Relaxed structures from a DFT study of perovskite SrTiO3 with 1 Zn for Ti and 2 Ta for Ti in 8 formula units; lowest arrangement found, stress-free

They can include metastable forms, forms that only their symmetry keeps from distorting, and reference structures, such as a clean host or a free molecule. Many lattices were held, and may come from another functional. Learned potentials proposed many of the starting structures, and made any amorphous part.

A crystal, started in the perovskite structure (24 O, 8 Sr, 2 Ta, 5 Ti and 1 Zn atoms), loosely relaxed in PBEsol with the lattice free:
40
Lattice="7.8126 -0.0026 0.0019 -0.0026 7.9503 0.0053 0.0019 0.0053 7.8146" pbc="T T T"
O 2.315 1.952 0.008
O 5.516 2.004 0.015
O 1.841 6.028 0.017
O 5.974 5.931 0.09
O 0.014 1.93 1.601
O 3.897 5.913 1.841
O 5.793 0.009 1.934
O 1.887 3.994 1.899
O 2.03 0.06 2.01
Ti 1.964 1.886 1.961
Ta 5.867 1.976 1.959
O 5.939 3.961 1.98
Ti 1.953 5.844 1.96
Ti 5.865 5.949 1.96
O 0.018 6.048 2.073
O 3.907 2.074 2.305
O 5.755 5.974 3.829
O 6.22 1.953 3.898
O 1.61 2.051 3.902
O 2.074 5.932 3.897
Sr 3.967 4.092 3.98
Sr 7.757 4.089 3.967
Sr 3.956 7.793 3.957
Sr 7.774 7.798 3.97
O 3.902 1.942 5.509
O 1.916 0.013 5.813
O 5.828 3.855 5.837
O 0.09 5.916 5.756
O 5.906 0.101 5.891
Ta 1.961 1.98 5.865
Ti 5.864 1.974 5.866
O 2.007 3.965 5.912
Ti 1.959 5.953 5.873
Zn 5.865 5.952 5.868
O 3.828 5.996 5.974
O 0.02 2.023 6.213
Sr 3.966 4.088 7.77
Sr 7.769 4.088 7.771
Sr 3.96 7.797 7.778
Sr 7.763 7.8 7.77

A crystal, started in the perovskite structure (24 O, 8 Sr, 2 Ta, 5 Ti and 1 Zn atoms), loosely relaxed in PBEsol with the lattice free:
40
Lattice="7.8708 0.0003 0.0062 0.0003 7.8357 0.0012 0.0062 0.0012 7.8694" pbc="T T T"
O 5.901 6.115 0.049
O 5.895 1.624 0.061
O 1.953 1.943 0.129
O 1.951 5.772 0.055
O 5.595 3.875 1.713
O 1.675 7.746 1.949
O 3.938 1.626 2.017
Ta 5.882 1.93 2.007
Ti 1.963 2.016 2.006
O 7.832 2.199 1.997
O 7.841 5.531 1.995
Ta 5.883 5.846 2.007
Ti 1.931 5.916 2.007
O 3.928 6.113 2.018
O 2.224 3.877 2.055
O 6.173 7.79 2.297
O 1.945 1.844 3.875
O 1.945 5.88 3.946
O 5.874 2.201 3.955
O 5.876 5.53 3.961
Sr 0.124 0.044 4.114
Sr 3.795 0.036 4.088
Sr 0.095 3.861 4.087
Sr 3.801 3.865 4.094
O 5.837 7.747 5.666
O 7.761 1.845 5.938
Zn 1.951 1.924 5.938
O 4.015 1.944 5.947
O 1.91 3.951 5.887
Ti 1.93 5.843 5.943
O 3.947 5.774 5.942
Ti 5.87 5.918 5.928
O 7.838 5.88 5.935
Ti 5.889 2.017 5.958
O 2.005 7.71 5.984
O 5.943 3.878 6.218
Sr 0.096 0.038 7.785
Sr 3.8 0.032 7.792
Sr 0.103 3.862 7.794
Sr 3.77 3.86 7.759

A crystal, started in the perovskite structure (24 O, 8 Sr, 2 Ta, 5 Ti and 1 Zn atoms), loosely relaxed in PBEsol with the lattice free:
40
Lattice="7.9369 0.0007 -0.0012 0.0006 7.8197 -0.0004 -0.0012 -0.0004 7.8209" pbc="T T T"
Sr 0.142 0.045 0.001
Sr 4.016 0.047 0.001
Sr 4.021 3.861 0
O 6.081 7.75 1.549
O 2.11 3.924 1.779
O 3.97 1.918 1.91
Zn 6.053 1.948 1.916
O 0.208 1.958 1.945
Ti 2.088 1.961 1.894
O 0.126 5.831 1.911
Ti 2.088 5.873 1.88
O 4.069 5.875 1.942
Ta 6.057 5.857 1.913
O 2.071 7.772 2.078
O 6.041 3.962 2.289
Sr 4.01 0.045 3.816
Sr 0.141 0.062 3.812
Sr 0.147 3.863 3.803
Sr 4.015 3.862 3.819
O 6.041 1.575 3.935
O 2.106 2.085 3.913
O 2.097 5.684 3.887
O 6.093 6.216 3.896
O 6.099 3.919 5.468
O 2.134 7.798 5.681
O 0.125 1.916 5.816
Ti 2.086 1.98 5.815
Ta 6.056 1.952 5.825
O 4.128 5.826 5.821
Ti 1.994 5.885 5.788
Ti 5.968 5.863 5.82
O 4.068 1.962 5.851
O 0.14 5.868 5.857
O 2.093 3.885 6.001
O 6.057 7.788 6.188
O 6.078 2.314 7.723
O 2.073 1.786 7.761
Sr 0.146 3.862 7.815
O 6.062 5.495 7.766
O 2.13 6.003 7.801

A crystal, started in the perovskite structure (24 O, 8 Sr, 2 Ta, 5 Ti and 1 Zn atoms), relaxed in PBEsol with the lattice free:
40
Lattice="7.9412 0.001 0.0089 0.0009 7.8107 0.0013 0.0088 0.0013 7.8259" pbc="T T T"
O 2.007 2.281 0.011
O 5.952 5.951 0.024
O 6 1.869 0.091
O 1.889 0.004 1.611
O 3.971 1.831 1.948
O 5.854 3.932 1.867
O 0.019 5.73 1.937
Ti 5.861 1.942 1.962
Ti 1.916 1.953 1.96
O 0.078 2.073 1.963
Ta 1.98 5.858 1.957
Ti 5.939 5.857 1.97
O 3.983 5.993 1.964
O 6.089 7.788 2.048
O 2.137 3.906 2.272
O 5.994 2.044 3.827
O 2.012 1.629 3.89
O 5.988 5.767 3.888
O 1.993 6.193 3.907
Sr 4.079 0.034 3.971
Sr 7.782 0.045 3.974
Sr 4.094 3.86 3.969
Sr 7.785 3.866 3.954
O 1.899 3.924 5.533
O 3.975 5.743 5.844
O 5.895 7.725 5.78
O 0.081 1.835 5.871
Ta 2 1.956 5.871
Zn 5.972 1.956 5.874
O 3.939 2.072 5.861
Ti 1.921 5.861 5.875
Ti 5.867 5.853 5.885
O 0.082 5.971 5.888
O 6.109 3.996 5.954
O 2.135 7.795 6.179
Sr 4.098 0.049 7.806
Sr 7.785 0.039 7.781
Sr 4.095 3.863 7.788
Sr 7.799 3.862 7.803
O 2.037 5.529 7.816

A crystal, started in the perovskite structure (24 O, 8 Sr, 2 Ta, 5 Ti and 1 Zn atoms), relaxed in r2SCAN+rVV10 with the lattice free:
40
Lattice="7.9543 -0.0008 0.0002 -0.0009 7.8246 0.0001 0.0003 0.0001 7.8243" pbc="T T T"
O 2.001 2.282 0.012
O 5.965 5.957 0.021
O 6.006 1.872 0.083
O 2.007 0 1.618
O 3.972 1.955 1.944
O 5.974 3.937 1.863
O 0.015 5.867 1.941
O 0.073 1.957 1.959
Ti 1.923 1.955 1.952
Ti 5.877 1.954 1.952
Ta 1.983 5.868 1.952
O 3.982 5.87 1.963
Ti 5.952 5.867 1.953
O 5.976 7.799 2.041
O 2.008 3.912 2.285
O 5.993 2.039 3.82
Sr 7.801 0.043 3.949
O 2.015 1.63 3.892
Sr 4.095 3.865 3.947
O 5.985 5.779 3.883
O 1.996 6.202 3.908
Sr 4.095 0.037 3.955
Sr 7.801 3.869 3.952
O 2.007 3.928 5.538
O 5.998 7.736 5.781
O 0.074 1.954 5.857
Ta 1.996 1.956 5.864
O 3.935 1.957 5.871
Zn 5.974 1.955 5.864
O 6 3.999 5.948
O 0.073 5.868 5.874
Ti 1.922 5.868 5.865
O 3.971 5.867 5.854
Ti 5.877 5.867 5.864
O 2.009 7.808 6.19
Sr 4.095 0.046 7.781
Sr 7.802 0.039 7.776
Sr 4.095 3.871 7.774
Sr 7.801 3.868 7.779
O 2.018 5.535 7.82

A crystal, started in the perovskite structure (24 O, 8 Sr, 2 Ta, 5 Ti and 1 Zn atoms), relaxed in LDA with the lattice free:
40
Lattice="7.8677 -0.0014 0.0069 -0.0014 7.7369 0.0015 0.0068 0.0015 7.7401" pbc="T T T"
O 1.971 2.301 0.016
O 5.882 5.921 0.023
O 5.945 1.822 0.082
O 1.914 0.005 1.556
O 5.842 3.89 1.818
Ti 1.916 1.934 1.934
O 3.921 1.865 1.917
Ti 5.832 1.928 1.937
O 0.059 2.002 1.949
O 0.006 5.726 1.904
Ta 1.965 5.802 1.934
Ti 5.895 5.801 1.94
O 3.944 5.882 1.961
O 5.978 7.714 2.055
O 2.052 3.864 2.301
O 1.997 1.57 3.848
O 5.918 2.048 3.791
O 5.937 5.683 3.849
Sr 4.06 0.035 3.917
Sr 7.72 0.047 3.921
Sr 4.067 3.823 3.919
Sr 7.721 3.825 3.914
O 1.953 6.177 3.872
O 1.94 3.888 5.434
O 5.89 7.657 5.692
O 0.065 1.885 5.792
Ta 1.979 1.935 5.804
Zn 5.914 1.935 5.807
O 3.906 1.985 5.814
O 0.061 5.848 5.832
Ti 1.919 5.803 5.806
O 3.923 5.756 5.773
Ti 5.836 5.8 5.809
O 5.978 3.949 5.919
O 2.034 7.719 6.166
Sr 4.065 0.047 7.708
Sr 7.721 0.037 7.691
Sr 4.067 3.824 7.693
Sr 7.725 3.824 7.71
O 2.018 5.433 7.732
